Relaxed point defects in MgGeO3 (Pbca)

Each is one defect in a periodic cell, named by the atoms that it adds and removes. Nearby atoms may have rearranged, and its site needn't be the most stable one. Unless it was free, the lattice is the bulk crystal's, which may come from another functional.

Mg in place of one O atom (Ge32Mg33O95, charge +3, atomic moments summing to 0.7 μB), loosely relaxed in r2SCAN:
160
Lattice="-5.3437 0 8.9467 5.3437 0 8.9467 0 18.8519 0" pbc="T T T"
Ge 0.746 14.196 1.258
Mg 0.832 2.328 1.405
O 0.734 17.771 1.595
O 0.862 5.831 1.864
O -0.76 14.845 2.363
O -0.732 8.406 2.903
O 1.718 1.215 3.013
O -0.083 3.354 3.021
Ge 1.01 8.884 3.045
O 0.912 10.678 3.011
Ge -0.215 5.099 3.085
Ge 1.681 18.32 3.062
Mg -0.954 11.505 3.244
O 2.515 3.522 4.307
Mg -1.848 7.076 4.385
O 1.77 8.127 4.387
O -0.021 12.87 4.413
O 0.953 17.468 4.373
O -0.87 1.275 4.543
Mg 0.861 2.321 4.539
Mg -0.813 16.626 4.469
O -0.187 5.891 4.623
Mg 1.743 11.724 4.591
O -1.927 10.624 4.667
O -2.314 15.268 4.66
Ge 2.466 4.301 5.849
Ge -1.649 0.559 5.905
Ge -2.883 4.31 5.867
O 2.567 6.046 5.898
O -2.785 6.054 5.917
Mg 0.799 7.056 5.888
Ge 0.051 13.719 5.929
Mg -3.429 16.536 5.905
Mg 1.882 16.532 5.892
O -3.388 1.05 6.035
O 1.978 1.079 6.001
O -1.001 8.14 5.963
Ge -1.112 9.877 5.986
O 0.12 15.462 5.973
O -1.691 17.641 5.963
O 0.607 10.467 6.071
O 0.858 3.595 6.308
O -3.576 13.063 6.295
O 1.661 12.988 6.373
O -1.822 3.617 7.121
O 3.53 3.595 7.095
O 3.311 10.464 7.281
O -0.983 13.104 7.293
O -0.716 1.094 7.369
O -2.027 10.511 7.441
Ge 2.853 13.688 7.449
O 0.958 17.682 7.408
Ge -4.307 0.553 7.52
Ge 1.016 0.605 7.457
O -0.097 6.038 7.522
Mg -1.867 7.06 7.537
Mg 3.479 7.074 7.519
O -3.672 8.216 7.503
O 1.681 8.159 7.483
Ge 1.6 9.897 7.486
Ge -3.77 9.958 7.539
O -4.361 17.633 7.522
Ge -0.203 4.296 7.56
Ge -2.626 13.798 7.595
O 2.858 15.444 7.645
O -2.6 15.533 7.554
Mg -0.823 16.557 7.558
Mg 4.35 11.535 8.648
Mg 3.529 2.31 8.849
O -2.855 5.92 8.807
O 2.512 5.893 8.791
O 0.989 10.804 8.824
Mg -0.766 11.663 8.813
O -5.146 15.216 8.847
O 1.815 1.228 8.856
O -3.545 1.303 8.866
Mg -1.81 2.322 8.868
O -4.51 10.834 8.859
O 0.248 15.432 8.87
Mg -4.512 7.094 9.031
Mg 0.846 7.071 9.033
O -0.874 8.139 9.005
O 4.456 8.158 9.002
Mg 1.639 16.865 9.022
O -0.129 3.486 9.086
O 5.18 3.509 9.097
O 3.033 13.079 9.112
Mg -3.509 16.645 9.092
O -1.733 17.543 9.076
O -3.034 13.179 9.207
O 3.621 17.25 9.203
Mg 3.662 15.191 9.573
Ge -2.887 5.109 10.333
Ge 2.464 5.091 10.322
O -1.667 10.668 10.346
O 0.073 12.83 10.309
O -0.948 1.238 10.418
O 4.366 1.183 10.376
Mg 0.84 2.313 10.361
O 2.593 3.345 10.374
O -2.755 3.367 10.379
Ge -1.634 8.878 10.357
Ge 3.691 8.891 10.358
O 3.679 10.683 10.382
Mg -3.433 11.544 10.398
Mg 1.865 11.743 10.375
Ge 0.31 14.569 10.368
Ge -1.009 18.346 10.419
Ge 4.355 18.295 10.429
O 1.959 8.394 10.49
O -3.397 8.454 10.494
O 0.726 17.787 10.589
O 0.864 5.806 10.79
O 1.997 15.117 10.828
O -3.376 15.337 10.875
O -1.805 5.815 11.56
O 3.53 5.806 11.56
O -0.719 15.226 11.668
O -0.731 8.377 11.84
O 0.936 10.633 11.941
O 3.422 17.721 11.881
O -1.932 17.774 11.88
O 1.747 1.215 11.977
Mg -1.836 2.337 12.007
Mg 3.502 2.336 12.009
O -0.069 3.356 11.981
Ge -0.205 5.098 12.031
Ge 1.016 8.867 11.974
Mg -0.833 11.726 11.972
O 2.743 12.659 12.031
O -2.657 12.819 11.968
Ge 1.695 18.323 12.043
Ge 3.042 14.365 12.142
Ge -2.34 14.55 12.11
O 0.158 12.95 13.189
O 2.528 3.514 13.279
Mg -1.84 7.069 13.315
O 1.758 8.089 13.315
Mg -0.804 16.602 13.342
O 0.967 17.496 13.362
O -0.858 1.292 13.501
Mg 0.868 2.324 13.508
O -1.829 10.769 13.469
Mg 1.716 11.638 13.544
O -0.182 5.882 13.572
O -2.387 15.246 13.695
Ge 0.172 13.752 14.714
Ge -1.632 0.552 14.846
Mg 0.799 7.076 14.824
O -0.993 8.175 14.839
Ge -1.077 9.916 14.771
O 0.151 15.49 14.854
O -1.691 17.629 14.892
O 0.631 10.506 15.023
O 0.856 3.601 15.268
O -0.927 12.981 15.891
O -0.72 1.013 16.35
Mg -0.727 16.586 16.368
Ge -0.211 4.309 16.508
O -0.103 6.055 16.459

Mg in place of one Ge atom (Ge31Mg33O96, charge -2), relaxed in r2SCAN:
160
Lattice="-5.3437 0 8.9467 5.3437 0 8.9467 0 18.8519 0" pbc="T T T"
Mg 0.824 2.309 1.413
O 0.093 12.788 1.425
Ge 0.205 14.539 1.365
O 0.699 17.78 1.547
O 0.872 5.808 1.867
O -0.859 15.212 2.623
O -0.701 8.383 2.912
O 1.712 1.225 2.984
Ge 1.038 8.896 3.046
O 0.98 10.652 3.014
Ge 1.64 18.319 3.016
Mg -1.84 2.299 3.085
O -0.074 3.359 3.066
Ge -0.199 5.094 3.108
Mg -0.815 11.754 3.053
O 2.511 3.568 4.284
O 0.178 12.91 4.319
O 0.878 17.501 4.322
Mg -1.807 7.115 4.385
O 1.79 8.109 4.383
Mg -0.888 16.588 4.379
O -0.908 1.318 4.592
Mg 0.888 2.221 4.601
O -0.158 5.926 4.627
O -1.78 10.743 4.57
Mg 1.823 11.735 4.564
O -2.531 15.315 4.616
Ge 2.458 4.306 5.845
Ge 0.214 13.741 5.839
O 0.054 15.463 5.848
O 1.993 1.133 5.936
Ge -2.882 4.328 5.864
O -2.762 6.079 5.907
O 2.587 6.061 5.91
Mg 0.826 7.089 5.899
O -0.964 8.201 5.933
Ge -1.024 9.958 5.905
Mg -3.498 16.563 5.874
Mg 1.805 16.61 5.922
O -1.749 17.637 5.896
Ge -1.659 0.561 5.967
O -3.437 1.056 6.006
O 0.714 10.474 6.042
O 0.835 3.661 6.299
O -3.523 13.039 6.332
O 1.814 13.023 6.319
O 3.517 3.649 7.112
O -1.837 3.687 7.143
O -0.859 13.015 7.075
O -0.896 1.088 7.448
O -1.96 10.477 7.379
O 3.385 10.475 7.377
O 0.925 17.517 7.446
Ge -4.346 0.547 7.488
Mg 1.003 0.559 7.542
O -0.081 6.069 7.526
Mg -1.847 7.09 7.537
Mg 3.494 7.088 7.537
O -3.638 8.199 7.498
O 1.709 8.198 7.497
Ge -3.695 9.955 7.519
Ge 1.648 9.955 7.517
O -2.582 15.497 7.497
O 2.782 15.466 7.505
Mg -0.796 16.59 7.508
O -4.384 17.63 7.484
Ge -0.202 4.312 7.588
Ge 2.888 13.74 7.557
Ge -2.439 13.765 7.559
O -3.604 1.33 8.84
Mg -1.806 2.243 8.835
O -2.838 5.928 8.813
O 2.514 5.932 8.824
O -5.162 15.299 8.76
O 0.12 15.256 8.765
Mg 3.497 2.252 8.883
O -4.447 10.746 8.853
O 0.89 10.742 8.851
Mg -0.849 11.745 8.854
Mg 4.494 11.736 8.851
O 1.87 1.297 9.003
Mg -4.484 7.106 9.047
Mg 0.859 7.108 9.046
O -0.883 8.113 9.045
O 4.464 8.11 9.047
Mg -3.545 16.572 9.021
Mg 1.758 16.622 8.95
O 5.167 3.542 9.124
O -0.174 3.569 9.144
O -2.493 12.942 9.085
O 2.844 12.914 9.081
O -1.797 17.494 9.065
O 3.589 17.469 9.053
Mg 0.875 2.275 10.318
Ge -2.873 5.092 10.33
Ge 0.195 14.531 10.322
O -0.976 1.227 10.426
O 4.424 1.227 10.444
O -2.757 3.357 10.371
O 2.62 3.405 10.447
Ge 2.477 5.124 10.358
Ge -1.64 8.898 10.379
Ge 3.708 8.895 10.382
O -1.702 10.655 10.401
O 3.646 10.652 10.401
Mg -3.483 11.767 10.359
Mg 1.855 11.756 10.362
O 0.091 12.776 10.392
Ge -1.024 18.324 10.36
Ge 4.301 18.33 10.359
O -3.374 8.37 10.519
O 1.97 8.379 10.519
O 0.684 17.75 10.54
O 0.876 5.846 10.824
O -3.526 15.213 10.78
O 1.813 15.206 10.759
O -1.797 5.82 11.557
O 3.559 5.852 11.583
O -0.852 15.206 11.6
O -1.971 17.783 11.835
O 3.367 17.781 11.828
O -0.705 8.376 11.854
O 1.718 1.227 12
Mg -1.832 2.296 12.019
O -0.072 3.365 11.99
Ge -0.202 5.098 12.037
Ge 1.032 8.895 11.993
O 0.973 10.652 11.97
Mg -0.813 11.764 12.008
O -2.579 12.793 11.992
O 2.765 12.785 11.984
Ge 2.868 14.539 12.023
Ge 1.638 18.326 11.98
Ge -2.473 14.547 12.056
O 2.513 3.55 13.272
Mg -1.815 7.1 13.33
O 1.788 8.111 13.329
O 0.176 12.931 13.284
Mg -0.884 16.593 13.334
O 0.89 17.506 13.302
O -0.851 1.309 13.5
Mg 0.871 2.276 13.519
O -1.776 10.742 13.514
Mg 1.823 11.744 13.514
O -0.165 5.919 13.564
O -2.528 15.335 13.591
Ge -1.699 0.572 14.833
Mg 0.82 7.093 14.838
Ge -1.023 9.954 14.85
Ge 0.221 13.753 14.809
O 0.086 15.488 14.846
O -0.965 8.197 14.876
O -1.69 17.644 14.867
O 0.712 10.478 14.992
O 0.847 3.648 15.263
O -0.854 13.018 16.033
O -0.722 1.078 16.311
Ge -0.219 4.312 16.526
O -0.086 6.064 16.469
Mg -0.832 16.555 16.46

Mg in place of one Ge atom (Ge31Mg33O96, charge -1, atomic moments summing to 0.8 μB), loosely relaxed in r2SCAN:
160
Lattice="-5.3437 0 8.9467 5.3437 0 8.9467 0 18.8519 0" pbc="T T T"
Mg 0.834 2.318 1.411
O 0.093 12.789 1.428
Ge 0.199 14.538 1.378
O 0.706 17.784 1.561
O 0.869 5.804 1.867
O -0.869 15.222 2.628
O -0.7 8.368 2.91
O 1.707 1.224 2.979
Ge 1.036 8.895 3.047
O 0.976 10.651 3.016
Ge 1.646 18.316 3.035
Mg -1.831 2.305 3.086
O -0.071 3.354 3.051
Ge -0.198 5.093 3.111
Mg -0.815 11.753 3.058
O 2.52 3.566 4.274
O 0.18 12.922 4.318
O 0.876 17.518 4.348
Mg -1.804 7.123 4.385
O 1.787 8.104 4.382
Mg -0.883 16.565 4.392
O -0.909 1.314 4.585
Mg 0.888 2.238 4.585
O -0.164 5.91 4.637
O -1.777 10.741 4.571
Mg 1.822 11.731 4.566
O -2.534 15.317 4.622
Ge 2.473 4.314 5.831
Ge 0.216 13.738 5.846
Ge -1.69 0.55 5.943
O 2.011 1.156 5.937
Ge -2.877 4.334 5.859
O -2.757 6.08 5.906
O 2.592 6.063 5.908
Mg 0.829 7.098 5.897
O -0.959 8.198 5.936
Ge -1.022 9.957 5.908
O 0.057 15.465 5.867
Mg -3.504 16.542 5.886
Mg 1.811 16.585 5.931
O -1.757 17.63 5.896
O -3.461 1.047 5.995
O 0.716 10.476 6.044
O 0.853 3.648 6.278
O -3.521 13.04 6.333
O 1.819 13.029 6.322
O -1.829 3.686 7.14
O 3.528 3.653 7.11
O -0.856 13.017 7.082
Mg 0.923 0.529 7.41
O -0.928 1.078 7.427
O -1.956 10.479 7.382
O 3.386 10.477 7.381
Ge -4.354 0.544 7.492
O -0.076 6.056 7.537
Mg -1.843 7.099 7.54
Mg 3.498 7.104 7.536
O -3.632 8.203 7.499
O 1.711 8.197 7.498
Ge -3.692 9.961 7.521
Ge 1.649 9.956 7.519
O -2.589 15.494 7.507
O 2.782 15.467 7.522
Mg -0.803 16.573 7.519
O 0.936 17.514 7.473
O -4.395 17.632 7.493
Ge -0.191 4.307 7.553
Ge 2.891 13.736 7.564
Ge -2.439 13.758 7.564
O -3.613 1.334 8.837
Mg -1.811 2.236 8.82
O -2.838 5.924 8.81
O 2.521 5.919 8.812
O -5.194 15.338 8.792
O 0.114 15.261 8.781
O 1.801 1.392 8.913
Mg 3.588 2.31 8.855
O -4.447 10.745 8.858
O 0.893 10.738 8.856
Mg -0.849 11.737 8.859
Mg 4.493 11.73 8.857
Mg -4.477 7.126 9.049
Mg 0.869 7.119 9.048
O -0.88 8.104 9.049
Mg -3.544 16.558 9.028
Mg 1.755 16.571 8.967
O 3.533 17.565 9.04
O -0.065 3.443 9.051
O 5.193 3.558 9.115
O 4.462 8.106 9.05
O -2.491 12.944 9.094
O 2.845 12.921 9.093
O -1.799 17.499 9.069
Ge -2.875 5.102 10.333
Ge 2.478 5.111 10.341
Ge 0.189 14.521 10.332
O -0.965 1.227 10.42
O 4.377 1.224 10.409
Mg 0.824 2.317 10.439
O -2.726 3.363 10.355
O 2.607 3.374 10.401
Ge -1.637 8.895 10.381
Ge 3.707 8.894 10.385
O 3.645 10.65 10.407
O -1.701 10.651 10.405
Mg -3.483 11.762 10.362
Mg 1.856 11.75 10.365
O 0.091 12.771 10.398
Ge -1.027 18.32 10.367
Ge 4.319 18.312 10.381
O -3.371 8.364 10.524
O 1.972 8.365 10.525
O 0.715 17.815 10.511
O 0.865 5.805 10.797
O -3.533 15.218 10.788
O 1.801 15.22 10.774
O -1.801 5.82 11.566
O 3.546 5.814 11.586
O -0.861 15.214 11.599
O -1.963 17.791 11.848
O 3.376 17.782 11.845
O -0.7 8.369 11.854
O 1.724 1.221 11.969
Mg -1.839 2.3 12.015
O -0.078 3.373 12.001
Ge -0.205 5.112 12.046
Ge 1.034 8.897 11.995
O 0.975 10.652 11.972
Mg -0.814 11.758 12.013
O -2.58 12.791 11.995
O 2.764 12.785 11.986
Ge 2.862 14.536 12.03
Ge 1.643 18.31 11.998
Ge -2.478 14.541 12.058
O 2.513 3.536 13.272
Mg -1.81 7.121 13.333
O 1.79 8.107 13.328
O 0.176 12.937 13.282
Mg -0.887 16.567 13.343
O 0.879 17.501 13.307
O -0.843 1.305 13.486
Mg 0.872 2.282 13.528
O -1.776 10.742 13.516
Mg 1.824 11.74 13.517
O -0.161 5.918 13.576
O -2.535 15.338 13.59
Ge -1.688 0.565 14.814
Mg 0.827 7.112 14.84
Ge 0.22 13.748 14.812
O -0.962 8.202 14.878
Ge -1.021 9.96 14.854
O 0.078 15.486 14.858
O -1.696 17.643 14.87
O 0.715 10.481 14.994
O 0.857 3.646 15.264
O -0.849 13.023 16.045
O -0.736 1.083 16.309
Ge -0.203 4.335 16.516
O -0.079 6.08 16.467
Mg -0.844 16.56 16.471

Ge in place of one O atom (Ge33Mg32O95, charge +2), loosely relaxed in r2SCAN:
160
Lattice="-5.3437 0 8.9467 5.3437 0 8.9467 0 18.8519 0" pbc="T T T"
Ge 0.261 14.508 1.273
Mg 0.805 2.331 1.416
O 0.071 12.784 1.505
O 0.684 17.75 1.525
O 0.856 5.799 1.867
O -0.883 15.305 2.422
O -0.719 8.411 2.926
Mg -0.889 11.614 2.973
Ge 1.649 18.26 2.966
O 1.67 1.149 3.058
O -0.093 3.344 3.056
Ge -0.211 5.093 3.108
Ge 1.02 8.905 3.082
O 0.947 10.695 3.116
Ge 0.923 15.123 4.132
O 0.895 17.238 4.236
O 2.486 3.485 4.337
Mg -1.12 16.854 4.325
Mg -1.818 7.101 4.398
O 1.785 8.134 4.417
O -2.463 15.399 4.541
O -0.883 1.239 4.566
Mg 0.84 2.296 4.579
O -0.164 5.893 4.641
O -1.729 10.818 4.615
Mg 1.965 11.593 4.661
Ge -0.08 13.373 5.765
O 0.187 15.409 5.839
Ge -2.881 4.317 5.868
Ge 2.453 4.303 5.863
O 2.579 6.044 5.907
O -2.757 6.058 5.923
Mg 0.82 7.082 5.902
O -0.971 8.19 5.941
Ge -1.032 9.936 5.933
Ge -1.676 0.595 5.958
O 1.938 1.002 6.024
O -1.73 17.673 5.976
O -3.407 1.087 6.057
O 0.703 10.488 6.07
Mg 1.921 16.646 6.077
O 1.752 13.031 6.154
O 0.855 3.588 6.347
O -3.513 13.07 6.363
O -1.82 3.604 7.111
O 3.53 3.605 7.101
O -0.718 1.092 7.412
O -1.967 10.5 7.393
O 3.362 10.484 7.353
O -0.826 13.122 7.375
Ge -4.337 0.539 7.524
Ge 1.016 0.573 7.535
O -0.092 6.053 7.52
Mg 3.493 7.072 7.543
O -3.633 8.193 7.525
O 1.704 8.172 7.503
Ge 1.639 9.92 7.54
Ge 2.786 13.694 7.465
O -2.559 15.498 7.481
O 2.769 15.455 7.471
Mg -0.821 16.541 7.524
O -4.393 17.628 7.461
O 0.95 17.656 7.504
Ge -0.217 4.312 7.578
Mg -1.856 7.082 7.556
Ge -3.696 9.945 7.554
Ge -2.498 13.758 7.669
O -5.097 15.255 8.671
O 0.201 15.367 8.749
O -2.839 5.884 8.815
O 2.503 5.889 8.802
Mg 4.449 11.717 8.808
O -3.571 1.291 8.874
O 1.786 1.327 8.871
Mg -1.836 2.328 8.882
Mg 3.519 2.344 8.861
O 0.866 10.703 8.865
O -4.467 10.765 8.866
Mg -0.887 11.688 8.894
O 4.461 8.093 9.042
O 2.757 12.917 9.018
Mg -3.511 16.579 8.965
Mg 1.83 16.563 9.043
O 3.581 17.505 8.976
O -1.781 17.553 9.004
O -0.187 3.531 9.121
O 5.18 3.522 9.101
Mg -4.488 7.095 9.055
Mg 0.847 7.096 9.05
O -0.901 8.094 9.059
O -2.576 12.984 9.218
Ge 0.297 14.494 10.229
Ge 2.466 5.113 10.345
Mg 1.838 11.703 10.333
Ge -1.03 18.334 10.34
Ge 4.304 18.338 10.297
O -0.98 1.231 10.418
O 4.378 1.231 10.38
Mg 0.81 2.359 10.374
O -2.779 3.346 10.412
O 2.585 3.369 10.394
Ge -2.885 5.095 10.352
Ge -1.644 8.871 10.404
Ge 3.692 8.86 10.371
O -1.713 10.636 10.433
O 3.623 10.629 10.36
Mg -3.513 11.687 10.401
O 0.084 12.771 10.382
O 1.963 8.345 10.525
O -3.399 8.403 10.548
O 0.697 17.798 10.498
O -3.428 15.223 10.65
O 1.865 15.22 10.713
O 0.858 5.808 10.804
O -0.737 15.22 11.516
O -1.823 5.804 11.596
O 3.535 5.813 11.589
Ge -2.294 14.453 11.829
O -1.97 17.741 11.801
O 3.337 17.839 11.762
O -0.698 8.356 11.869
O 1.687 1.263 11.964
Mg -1.856 2.323 12.022
Mg 3.487 2.322 12.011
O -0.1 3.37 12.002
Ge 1.038 8.874 12.001
O 1.015 10.641 11.966
Mg -0.769 11.688 12.018
O -2.574 12.747 12.03
O 2.817 12.806 11.984
Ge 2.917 14.551 11.973
Ge 1.606 18.372 11.959
Ge -0.21 5.114 12.05
O 2.526 3.507 13.287
Mg -1.814 7.109 13.349
O 0.197 12.935 13.268
Mg -0.824 16.586 13.284
O 0.919 17.537 13.302
O 1.798 8.123 13.352
O -2.501 15.344 13.412
O -0.886 1.301 13.507
Mg 0.844 2.336 13.518
O -1.688 10.677 13.503
Mg 1.824 11.718 13.53
O -0.158 5.905 13.586
Ge 0.214 13.729 14.807
O 0.072 15.477 14.793
Mg 1.828 16.521 14.829
O -1.695 17.627 14.838
Ge -1.645 0.545 14.852
Mg 0.829 7.089 14.851
O -0.955 8.165 14.906
Ge -0.988 9.911 14.88
O 0.727 10.485 15.024
O 0.853 3.617 15.264
O -0.91 13.033 16.002
O -0.731 1.051 16.336
Mg -0.798 16.491 16.441
Ge -0.209 4.316 16.512
O -0.082 6.055 16.472

Ge in place of one O atom (Ge33Mg32O95, charge +4), loosely relaxed in r2SCAN:
160
Lattice="-5.3437 0 8.9467 5.3437 0 8.9467 0 18.8519 0" pbc="T T T"
Ge 0.124 14.432 1.272
Mg 0.798 2.368 1.389
O 0.158 12.707 1.536
O 0.645 17.76 1.526
O 0.869 5.818 1.831
O -0.919 15.201 2.516
O -0.698 8.384 2.94
Mg -0.833 11.524 2.919
O 1.664 1.25 2.974
O -0.113 3.372 3.016
Ge 1.59 18.367 2.971
Ge -0.2 5.119 3.072
Ge 1.048 8.859 3.075
O 0.987 10.652 3.111
Mg -0.972 16.798 4.184
O 2.487 3.506 4.305
O 0.811 17.542 4.284
Mg -1.79 7.093 4.397
O 1.837 8.144 4.423
O -0.912 1.286 4.505
Mg 0.82 2.345 4.531
O -0.133 5.912 4.608
O -1.621 10.924 4.64
O -2.282 15.102 4.62
Mg 1.945 11.55 4.665
Ge -0.743 13.881 5.006
Mg 1.809 16.708 5.746
Ge -2.885 4.313 5.836
Ge 2.458 4.305 5.838
O -1.777 17.639 5.83
Ge -1.706 0.586 5.855
O 2.61 6.045 5.901
O -2.725 6.054 5.907
Mg 0.857 7.074 5.884
O -0.919 8.222 5.92
Ge -0.93 9.962 5.912
O 0.092 15.444 5.918
O -3.447 1.025 6.003
O 1.916 0.996 5.998
O 0.799 10.527 6.06
O 0.857 3.593 6.311
O -3.429 13.086 6.282
O 1.797 13.063 6.682
O -0.841 13.338 6.917
O -1.809 3.592 7.064
O 3.534 3.588 7.064
Ge 0.714 14.382 7.227
O -0.77 0.987 7.356
O -1.874 10.537 7.368
O 3.456 10.485 7.386
Ge -4.352 0.556 7.508
Ge 0.985 0.551 7.486
Ge -0.214 4.314 7.542
O -0.068 6.058 7.497
Mg -1.816 7.084 7.539
Mg 3.525 7.056 7.527
O -3.577 8.193 7.498
O 1.743 8.183 7.495
Ge -3.596 9.934 7.53
Ge 1.726 9.923 7.525
O -2.637 15.52 7.525
Mg -0.991 16.794 7.489
O -4.401 17.624 7.488
O 0.9 17.603 7.465
Ge -2.504 13.776 7.638
O 2.44 15.336 7.557
Ge 3.216 13.69 7.676
O 0.085 15.194 8.722
O -3.575 1.297 8.848
O 1.762 1.259 8.846
Mg 3.488 2.348 8.826
Mg -1.853 2.355 8.838
O -2.789 5.911 8.802
O 2.528 5.889 8.782
O 0.971 10.779 8.822
O -4.314 10.764 8.865
Mg -0.854 11.525 8.909
Mg 4.574 11.518 8.88
Mg -4.456 7.077 9.022
Mg 0.867 7.082 9.029
O 4.501 8.087 9.021
O -0.858 8.15 9.04
O 3.551 17.478 8.976
O -0.178 3.506 9.069
O 5.15 3.519 9.082
O -2.361 12.945 9.137
Mg -3.602 16.59 9.063
Mg 1.759 16.726 9.098
O -1.835 17.504 9.081
O 3.112 12.981 9.24
Mg 0.793 2.353 10.343
Ge -2.862 5.117 10.335
Ge 2.47 5.105 10.32
Mg 1.911 11.646 10.346
O 0.143 12.726 10.33
Ge 4.275 18.354 10.284
O 4.34 1.235 10.358
O -1 1.25 10.382
O -2.776 3.372 10.366
O 2.56 3.356 10.362
Ge -1.63 8.837 10.417
Ge 3.708 8.766 10.379
O 3.653 10.545 10.371
Mg -3.427 11.695 10.426
Ge 0.121 14.443 10.388
Ge -1.094 18.369 10.38
O 1.965 8.319 10.509
O -3.378 8.383 10.535
O -1.678 10.619 10.48
O 0.63 17.771 10.498
O -3.629 15.17 10.682
O 0.858 5.796 10.769
O 1.692 15.242 10.774
O -0.992 15.235 11.471
O -1.806 5.812 11.591
O 3.537 5.824 11.559
O 3.295 17.755 11.717
O -2.03 17.785 11.829
O -0.689 8.346 11.885
O 2.82 12.733 11.948
Ge 2.837 14.465 11.87
O 1.665 1.224 11.954
Mg -1.874 2.355 11.984
Mg 3.465 2.359 11.973
O -0.107 3.362 11.974
Ge -0.194 5.109 12.031
Ge 1.05 8.837 11.992
O 1.022 10.612 11.952
Mg -0.764 11.691 12.028
Ge -2.59 14.546 12.01
Ge 1.581 18.342 11.956
O -2.657 12.796 12.102
O 0.316 13.01 13.137
O 2.487 3.516 13.248
O 0.925 17.379 13.236
Mg -1.782 7.087 13.346
Mg -0.913 16.578 13.276
O 1.843 8.151 13.356
O -0.899 1.266 13.471
Mg 0.818 2.345 13.496
Mg 1.845 11.614 13.502
O -2.59 15.377 13.528
O -0.115 5.902 13.565
O -1.635 10.778 13.57
Ge 0.305 13.744 14.701
Ge -1.671 0.55 14.829
Mg 0.865 7.076 14.833
O 0.058 15.471 14.813
Mg 1.796 16.574 14.849
O -0.909 8.178 14.89
Ge -0.918 9.917 14.886
O -1.731 17.615 14.856
O 0.802 10.503 15.02
O 0.863 3.594 15.26
O -0.723 12.923 15.908
O -0.753 1.02 16.32
O -0.052 6.046 16.443
Mg -0.82 16.619 16.409
Ge -0.211 4.307 16.491
O -0.055 15.139 17.592
